Relaxed structures: amorphous Al62Sr25La13 oxynitride with 20% N

A learned potential made each cell by melting and quenching, and DFT then relaxed it at 0 K.

A cell of the glass, with its volume free (Al27La6N11O44Sr11), relaxed in r2SCAN+rVV10:
99
Lattice="11.2561 0 0 0 11.2561 0 0 0 11.2561" pbc="T T T"
O 3.104 4.57 0.18
N 1.747 1.856 0.323
O 0.114 10.846 0.261
Sr 6.12 3.49 0.731
Al 9.977 9.778 0.67
O 10.637 4.859 0.848
O 8.597 10.929 0.768
Al 7.146 9.865 0.953
Al 8.589 1.429 1.062
O 4.161 2.036 1.317
Al 2.699 3.139 1.268
Al 0.416 1.044 1.396
N 10.219 2.265 1.475
O 5.596 10.382 1.692
O 4.277 7.918 1.934
Sr 1.758 9.137 1.859
O 7.786 8.612 1.996
O 7.291 1.784 2.19
Al 11.116 3.768 2.203
O 10.54 9.115 2.184
N 1.652 3.736 2.6
Sr 10.039 6.783 2.598
Sr 3.169 5.817 2.692
O 5.376 4.524 2.781
Al 4.825 9.287 2.942
Sr 6.44 6.678 3.026
O 1.151 7.059 3.01
N 0.625 0.144 3.06
La 5.214 1.04 3.244
O 10.175 4.377 3.591
Al 10.628 10.137 3.645
N 3.38 10.083 3.706
Al 7.923 9.039 3.764
Al 2.102 0.098 4.146
Sr 8.735 2.3 4.095
O 3.017 1.591 4.193
Al 2.234 3.133 4.201
N 6.112 9 4.193
O 8.512 7.411 4.301
N 8.94 10.532 4.256
Al 5.354 4.274 4.553
Al 1.076 7.348 4.725
O 6.272 2.735 4.79
O 3.542 4.203 4.781
O 0.124 8.9 4.859
O 0.857 3.224 5.347
Al 10.807 4.44 5.255
N 6.113 5.662 5.421
O 2.699 7.638 5.389
Al 3.13 9.366 5.424
O 5.557 0.298 5.567
N 0.249 6.053 5.751
Al 5.925 9.855 5.765
N 1.839 10.758 5.955
Al 8.701 10.775 6.053
Al 6.427 1.659 6.162
O 9.428 3.941 6.247
La 8.176 6.115 6.214
O 8.145 1.214 6.423
Al 0.454 9.642 6.473
O 4.444 9.405 6.651
O 7.419 9.725 6.708
Sr 2.436 4.793 6.775
O 10.238 10.53 6.935
La 0.431 1.344 6.955
Sr 4.894 7.034 7.112
Al 0.011 6.794 7.367
O 5.599 2.179 7.557
O 0.95 8.334 7.573
Sr 3.662 0.44 7.673
O 2.114 2.553 7.698
O 9.702 7.014 8.059
Sr 8.376 2.887 8.414
O 6.958 6.675 8.468
O 0.965 6.079 8.747
O 1.27 0.122 8.8
O 3.84 4.456 8.788
Sr 8.172 8.862 8.837
Al 4.973 3.1 8.868
Al 1.866 7.663 9.039
N 3.559 7.191 9.342
O 6.401 3.926 9.428
O 10.485 3.519 9.613
La 1.531 3.345 9.738
O 4.173 1.845 9.832
Al 6.877 5.587 9.836
Al 3.959 5.588 10.168
La 10.327 6.475 10.286
Al 1.343 10.458 10.258
O 1.29 8.664 10.358
O 6.635 9.391 10.599
O 8.396 5.167 10.712
O 9.609 8.518 10.805
O 8.26 2.425 10.91
O 5.531 5.975 10.942
La 4.588 8.614 10.942
O 3.038 10.624 10.983
Al 3.405 1.085 11.215
Al 9.599 3.609 11.17

A cell of the glass, with its volume free (Al27La6N11O44Sr11), relaxed in r2SCAN+rVV10:
99
Lattice="11.0618 0 0 0 11.0618 0 0 0 11.0618" pbc="T T T"
O 5.087 4.458 0.005
Al 2.151 2.176 0.101
O 8.926 10.025 0.147
La 5.755 1.995 0.383
O 4.38 10.406 0.552
O 1.972 3.786 0.804
O 10.614 5.271 0.955
Al 6.019 9.752 1.013
O 7.908 5.993 1.341
O 10.063 7.821 1.276
O 1.241 9.125 1.317
O 1.816 0.886 1.377
O 2.908 6.935 1.615
Al 8.647 10.694 1.723
N 6.944 0.14 1.75
Al 0.63 4.205 1.911
Al 3.33 11.019 1.881
O 10.84 2.67 2.128
Sr 8.527 3.519 2.078
Al 9.472 6.375 2.093
N 5.865 8.26 2.083
Sr 3.766 4.757 2.189
O 4.377 1.342 2.288
Al 10.899 8.948 2.355
Al 2.269 8.286 2.54
Al 6.912 6.832 2.577
Al 0.587 1.232 2.735
N 10.245 10.728 2.715
N 3.195 9.716 3.146
Al 5.863 0.81 3.178
O 8.455 7.548 3.311
O 1.398 4.914 3.397
O 9.864 5.269 3.446
N 6.672 2.432 3.478
Al 4.88 8.975 3.482
N 6.037 5.582 3.638
N 0.675 7.843 3.696
O 1.529 1.765 4.146
Al 0.221 6.065 4.128
Al 5.855 3.86 4.293
N 5.523 10.502 4.345
O 4.082 3.638 4.467
Al 9.757 11.023 4.599
N 9.386 1.716 4.748
O 4.238 7.71 4.651
Al 8.3 8.302 4.867
Al 7.636 2.081 5.033
Al 5.63 6.703 5.031
Al 2.91 2.472 5.128
O 8.313 10.049 5.101
La 10.857 3.376 5.367
O 6.776 7.915 5.547
Al 0.387 8.427 5.451
O 0.055 10.205 5.474
Sr 2.858 5.678 5.568
La 3.32 10.154 5.654
O 6.926 3.61 5.779
Al 6.571 10.503 5.816
O 9.673 7.902 5.915
N 0.11 5.77 5.98
O 3.422 1.212 6.203
O 2.044 3.463 6.343
O 7.12 1.023 6.368
O 5.194 5.776 6.522
Al 9.557 6.319 6.803
N 1.545 8.01 6.854
Al 6.584 4.788 7.016
O 7.967 5.797 7.088
O 5.434 9.98 7.108
Sr 1.195 1.469 7.617
O 10.17 3.031 7.601
Al 0.828 6.452 7.637
Sr 10.154 9.618 7.707
Sr 6.104 7.832 7.922
O 2.335 10.536 8.133
La 8.101 2.123 8.245
Al 2.082 8.822 8.436
O 6.155 3.954 8.503
O 10.256 6.525 8.451
O 8.167 8.962 8.648
Sr 3.642 3.978 8.84
O 1.758 5.536 8.808
O 9.274 0.335 9.013
O 3.631 8.344 9.163
La 4.472 10.695 9.166
O 0.642 8.789 9.461
O 6.657 0.701 9.652
Sr 10.8 4.092 9.68
Al 7.86 10.39 9.75
O 6.749 6.352 9.808
O 0.931 1.995 9.938
Al 6.586 4.653 10.128
O 3.672 1.908 10.273
La 8.645 7.5 10.336
O 6.462 9.227 10.441
O 7.777 3.442 10.653
Sr 0.21 10.761 10.727
Sr 1.15 7.02 10.988
Sr 4.737 7.273 11.047

A cell of the glass, with its volume free (Al28La5N11O44Sr11), relaxed in r2SCAN+rVV10:
99
Lattice="11.0909 0 0 0 11.0909 0 0 0 11.0909" pbc="T T T"
N 5.931 11.06 0.025
O 2.933 10.793 0.125
La 2.041 8.367 0.18
O 9.027 0.353 0.281
O 3.85 3.854 0.436
Sr 6.196 7.46 0.477
Al 7.358 0.879 0.719
N 10.619 6.277 0.682
Al 10.679 10.917 0.718
O 10.708 9.126 0.868
Al 4.506 10.457 0.966
O 9.167 3.712 1.081
Al 3.148 5.498 1.328
O 4.139 8.742 1.267
La 6.171 4.069 1.412
Sr 2.848 1.874 1.488
Al 9.294 5.363 1.584
N 0.383 0.907 1.884
O 1.736 4.36 1.889
O 7.729 6.002 1.949
O 4.778 5.838 1.965
Al 0.713 5.84 2.073
N 2.167 6.941 2.222
O 7.03 8.909 2.263
O 7.341 1.47 2.411
Sr 9.171 8.216 2.574
O 4.447 0.026 2.659
Al 3.23 8.349 2.793
Sr 9.685 2.309 2.958
O 10.345 5.267 3.091
O 5.097 3.051 3.313
Al 0.923 11.072 3.328
N 2.095 9.647 3.461
Al 6.523 2.174 3.861
La 6.163 9.706 3.996
Al 3.305 10.905 4.032
O 2.156 1.177 4.086
O 4.34 8.158 4.116
Sr 5.767 6.168 4.204
O 7.767 3.345 4.407
Sr 2.817 3.549 4.361
O 10.822 7.64 4.365
O 10.748 10.837 4.575
Al 10.306 5.976 4.735
O 6.367 0.916 5.1
O 8.749 9.076 5.107
Sr 2.153 7.278 5.187
Al 10.547 9.184 5.179
O 0.73 5.313 5.383
O 3.838 5.409 5.449
N 8.74 5.948 5.719
O 4.018 10.815 5.671
O 6.385 8.068 5.825
Al 7.937 4.177 5.968
Al 8.058 7.666 6.022
Al 5.09 0.987 6.375
Sr 8.185 0.033 6.542
Sr 1.277 0.501 6.567
O 1.76 2.974 6.637
O 0.44 9.078 6.618
Al 4.622 4.498 6.683
O 6.371 4.772 6.67
N 4.498 2.619 6.811
Al 0.699 4.308 6.793
O 10.109 3.883 6.885
O 7.966 2.647 7.129
Sr 4.599 8.842 7.296
O 10.128 0.811 7.592
O 8.599 8.052 7.645
O 2.466 7.448 7.726
O 5.828 0.206 7.821
Al 9.609 2.509 7.827
Al 3.025 2.855 7.944
Al 1.204 8.667 8.111
O 0.881 5.167 8.349
N 3.726 4.636 8.356
La 9.614 6.012 8.355
O 2.24 10.005 8.585
La 6.322 3.291 8.711
Al 2.431 5.987 8.715
O 8.215 10.576 9.045
Al 7.972 8.784 9.066
O 6.213 8.886 9.18
N 2.329 1.934 9.306
O 8.349 4.587 9.419
O 0.221 7.939 9.4
Al 6.321 10.669 9.406
Al 9.762 0.553 9.486
N 9.944 2.389 9.596
Al 2.019 0.245 9.766
Al 4.164 4.921 10.146
O 0.234 10.982 10.122
O 5.876 5.099 10.306
O 8.609 7.816 10.343
Al 8.753 3.276 10.544
Sr 0.887 3.621 10.508
N 2.872 6.191 10.528
O 7.213 2.418 10.811
Al 10.266 7.805 10.855

A cell of the glass, with its volume free (Al27La6N11O44Sr11), relaxed in r2SCAN+rVV10:
99
Lattice="11.229 0 0 0 11.229 0 0 0 11.229" pbc="T T T"
O 1.249 6.687 0.237
O 5.71 6.842 0.244
O 6.66 0.58 0.538
Al 7.475 2.236 0.607
O 10.907 4.163 0.561
Al 1.32 4.896 0.663
Sr 3.457 8.375 0.74
O 2.59 0.067 0.777
Al 6.806 8.149 0.753
O 8.48 7.434 1.123
O 10.777 10.712 1.541
N 9.034 1.942 1.629
O 6.143 2.97 1.6
La 5.042 5.038 1.627
Al 9.853 3.563 1.86
N 2.46 4.227 1.935
N 5.734 9.147 1.898
Al 1.263 10.84 1.852
Sr 4.182 1.497 2.016
O 8.512 4.717 1.993
Sr 10.928 8.093 2.001
Al 6.627 10.736 2.021
O 8.313 10.342 2.179
Al 9.486 0.364 2.412
O 1.774 9.249 2.353
Al 8.329 6.358 2.616
O 1.249 1.178 2.756
Al 1.492 3.016 2.862
O 3.974 6.952 2.943
O 6.67 6.658 3.009
Al 5.458 7.917 3.279
O 6.104 0.537 3.387
N 11.004 3.551 3.368
O 5.134 4.24 3.848
N 9.749 6.512 3.812
La 6.89 2.838 3.889
O 2.765 2.488 4.045
O 9.636 0.68 4.183
Al 1.561 0.9 4.531
Al 10.235 2.303 4.535
Al 10.182 4.852 4.498
La 3.173 5.188 4.46
Sr 2.776 9.14 4.554
O 0.697 10.566 4.651
O 5.217 8.781 4.818
O 9.045 9.257 5.006
O 9.036 3.489 5.075
Al 10.267 10.515 5.2
Al 9.278 7.52 5.302
La 6.709 10.359 5.45
O 0.444 1.961 5.546
O 2.964 0.494 5.563
Al 3.641 2.171 5.589
O 5.385 2.043 5.687
O 2.521 6.99 5.69
O 11.186 4.759 6.063
O 8.034 6.661 6.14
O 10.719 7.397 6.405
Al 0.986 3.363 6.619
N 2.792 3.479 6.553
Al 1.289 7.48 6.778
O 10.341 10.818 6.91
N 7.74 0.998 6.953
O 1.735 9.123 7.143
Al 6.287 2.1 7.185
Al 10.723 5.867 7.435
Sr 1.35 0.263 7.479
Al 7.566 5.768 7.534
O 6.95 4.001 7.61
O 6.061 9.621 7.728
Sr 4.022 8.382 7.775
Al 8.898 11.126 7.864
La 9.143 2.848 8.076
O 0.304 2.874 8.154
O 9.252 5.393 8.249
N 0.911 6.548 8.345
O 8.655 9.475 8.52
N 5.365 2.106 8.721
N 6.613 6.82 8.692
Sr 10.983 8.887 8.664
Al 7.113 8.61 8.756
La 3.307 3.251 8.891
O 9.512 0.84 9.237
Al 6.368 3.467 9.396
O 2.426 1.223 9.495
O 3.606 6.778 9.613
Sr 5.523 11.108 9.697
Al 1.922 6.229 9.797
Al 5.306 6.288 9.847
O 3.531 9.755 9.811
O 5.179 4.557 10.107
O 0.641 10.501 10.073
N 7.904 3.216 10.305
O 1.948 4.517 10.287
Al 2.329 10.896 10.31
Sr 0.17 1.895 10.47
O 6.995 9.086 10.483
Sr 8.863 5.469 10.751
Sr 8.956 10.5 10.968

A cell of the glass, with its volume free (Al27La6N11O44Sr11), relaxed in r2SCAN+rVV10:
99
Lattice="11.1341 0 0 0 11.1341 0 0 0 11.1341" pbc="T T T"
O 0.248 7.177 0.065
O 2.217 1.445 0.229
Sr 0.939 3.339 0.182
O 2.984 6.846 0.322
Al 5.297 11.039 0.376
N 4.089 9.577 0.463
O 1.063 9.89 0.466
Al 5.503 3.163 0.735
La 7.2 8.15 0.765
O 4.795 1.513 1.103
O 4.14 4.334 1.082
N 6.854 10.475 1.146
O 9.69 3.797 1.177
Al 1.525 6.823 1.21
Al 8.228 2.847 1.38
Al 2.539 9.559 1.457
Al 3.112 1.393 1.719
O 1.131 5.232 1.896
O 8.946 1.293 1.995
O 8.507 6.862 2.142
N 6.643 3.445 2.217
O 1.853 8.133 2.378
Al 7.755 0.091 2.509
N 2.88 10.89 2.658
O 5.883 7.849 2.818
N 2.338 2.447 3.006
La 5.384 5.577 2.993
Sr 10.96 9.524 2.976
Al 1.935 4.23 3.118
Sr 9.924 5.217 3.154
La 5.039 9.942 3.453
O 8.677 10.067 3.599
N 6.772 0.714 3.932
Al 2.067 0.78 3.933
Al 6.748 2.554 3.91
O 3.19 5.268 3.896
Sr 10.01 1.854 4.181
La 8.054 7.723 4.342
O 8.256 3.409 4.436
O 0.629 4.007 4.352
O 0.503 0.193 4.473
O 10.828 7.572 4.551
Sr 2.142 7.363 4.701
O 6.526 6.029 5.033
Al 7.717 10.736 5.047
Sr 3.368 3.271 5.329
O 3.062 0.809 5.397
O 5.708 2.851 5.363
O 3.82 9.045 5.383
O 6.733 9.341 5.414
Al 0.153 4.145 6.003
O 10.013 5.323 5.969
O 8.827 0.284 6.22
Al 10.514 7 6.221
Al 3.469 10.512 6.309
La 7.656 4.414 6.408
O 8.937 7.656 6.578
O 10.421 2.805 6.692
Sr 5.436 7.71 6.734
Al 5.413 1.848 6.93
Sr 0.161 0.383 7.006
O 1.637 4.233 6.987
O 4.991 0.015 7.118
N 0.92 6.997 7.331
O 2.09 10.055 7.311
N 4.043 2.781 7.665
Al 8.233 0.939 7.75
N 6.977 2.234 7.77
O 5.717 5.504 7.93
Al 1.473 8.56 8.14
Al 2.388 3.119 8.28
Al 1.388 5.483 8.342
Al 10.138 3.13 8.437
Al 4.651 4.184 8.615
Sr 8.693 8.617 8.63
Al 5.788 10.512 8.637
O 1.333 1.822 8.698
O 7.545 10.713 8.657
O 9.621 1.44 8.774
O 8.635 4.032 8.876
O 5.475 8.818 8.987
O 0.084 9.32 8.999
O 0.099 4.418 9.132
N 2.908 4.743 9.319
O 2.772 8.415 9.253
Al 7.236 3.029 9.421
Al 6.348 5.814 9.589
O 5.005 0.354 9.828
La 2.548 11.097 9.756
O 7.757 6.755 9.852
N 5.811 4.055 10.107
Al 4.134 8.2 10.321
O 5.151 6.673 10.551
Sr 9.603 5.607 10.715
Al 11.087 8.842 10.726
Sr 8.911 0.271 10.808
Al 3.801 5.429 10.877
O 7.555 2.276 10.969
O 9.379 9.073 11.069

A cell of the glass, with its volume free (Al28La5N11O44Sr11), relaxed in r2SCAN+rVV10:
99
Lattice="11.1805 0 0 0 11.1805 0 0 0 11.1805" pbc="T T T"
O 2.994 2.854 0.049
O 5.817 10.538 0.008
Sr 5.586 2.258 0.113
Al 10.903 8.196 0.419
O 8.08 2.932 0.615
O 9.16 8.137 0.815
O 8.363 5.565 0.991
Al 2.428 7.371 1.103
O 6.436 7.754 1.231
N 2.878 5.558 1.379
Al 2.723 1.895 1.485
O 0.229 3.974 1.544
N 1.124 0.972 1.655
Al 7.983 7.14 1.706
O 8.206 0.002 1.849
Al 7.6 4.165 1.76
N 0.781 7.729 1.771
N 3.657 8.559 1.835
O 4.26 1.167 2.013
Sr 9.772 1.985 2.051
O 5.891 4.137 2.078
La 5.441 10.094 2.249
Al 1.637 4.624 2.399
La 4.892 6.345 2.648
La 1.529 9.842 2.575
O 2.371 2.981 2.968
O 10.377 9.924 3.413
Al 8.791 10.612 3.392
Al 1.111 1.746 3.511
O 8.28 3.761 3.462
N 7.898 6.914 3.552
Sr 10.461 7.428 3.653
Sr 4.763 2.831 3.868
O 1.054 5.376 3.885
N 7.312 9.909 4.148
O 5.306 8.179 4.235
O 1.713 0.36 4.351
O 8.43 1.097 4.367
N 10.898 2.591 4.365
Al 8.031 5.308 4.423
O 4.048 5.158 4.623
Al 7.073 8.203 4.633
Al 9.106 2.66 4.846
Al 0.112 4.278 4.863
O 9.691 5.207 5.077
O 2.568 9.028 5.193
Al 7.22 0.109 5.303
O 6.705 5.073 5.49
Al 4.22 8.552 5.524
O 5.623 0.854 5.685
Al 1.833 10.589 5.787
Sr 2.152 6.424 5.883
Al 5.091 5.392 6.009
O 10.818 7.482 6.06
O 0.557 4.773 6.514
O 4.577 7.08 6.526
O 7.269 8.178 6.453
O 8.745 2.99 6.552
Al 10.362 5.888 6.591
O 2.848 0.362 6.825
O 8.068 11.065 6.818
O 4.798 9.523 6.871
O 0.524 10.215 6.902
Al 4.561 0.113 6.995
Al 11.067 8.642 7.345
O 4.741 4.34 7.392
Al 8.01 9.482 7.547
Sr 6.557 2.242 7.589
Al 5.839 8.094 7.609
Sr 10.19 0.96 7.847
O 9.37 5.693 7.952
Al 8.8 4.034 8.059
O 1.299 7.795 8.07
O 9.568 8.997 8.219
N 4.776 0.742 8.686
Sr 2.768 2.421 8.703
O 7.182 4.267 8.774
Al 5.585 5.011 8.817
O 5.872 6.74 8.785
N 6.737 9.271 8.871
Sr 2.305 10.028 8.974
N 9.795 3.145 9.26
Al 1.426 6.849 9.54
Al 6.133 10.976 9.465
O 1.222 0.807 9.625
N 7.564 0.962 9.629
Sr 8.284 7.023 9.576
O 1.822 5.118 9.797
O 4.696 4.567 10.23
O 10.968 7.024 10.244
Al 8.716 2.145 10.313
O 2.586 7.753 10.486
Sr 5.004 8.21 10.642
La 10.65 4.675 10.808
O 9.966 1.058 11.033
Al 3.118 4.63 10.992
La 8.511 10.323 11.036
Al 0.432 0.462 11.15
O 0.087 9.878 11.146
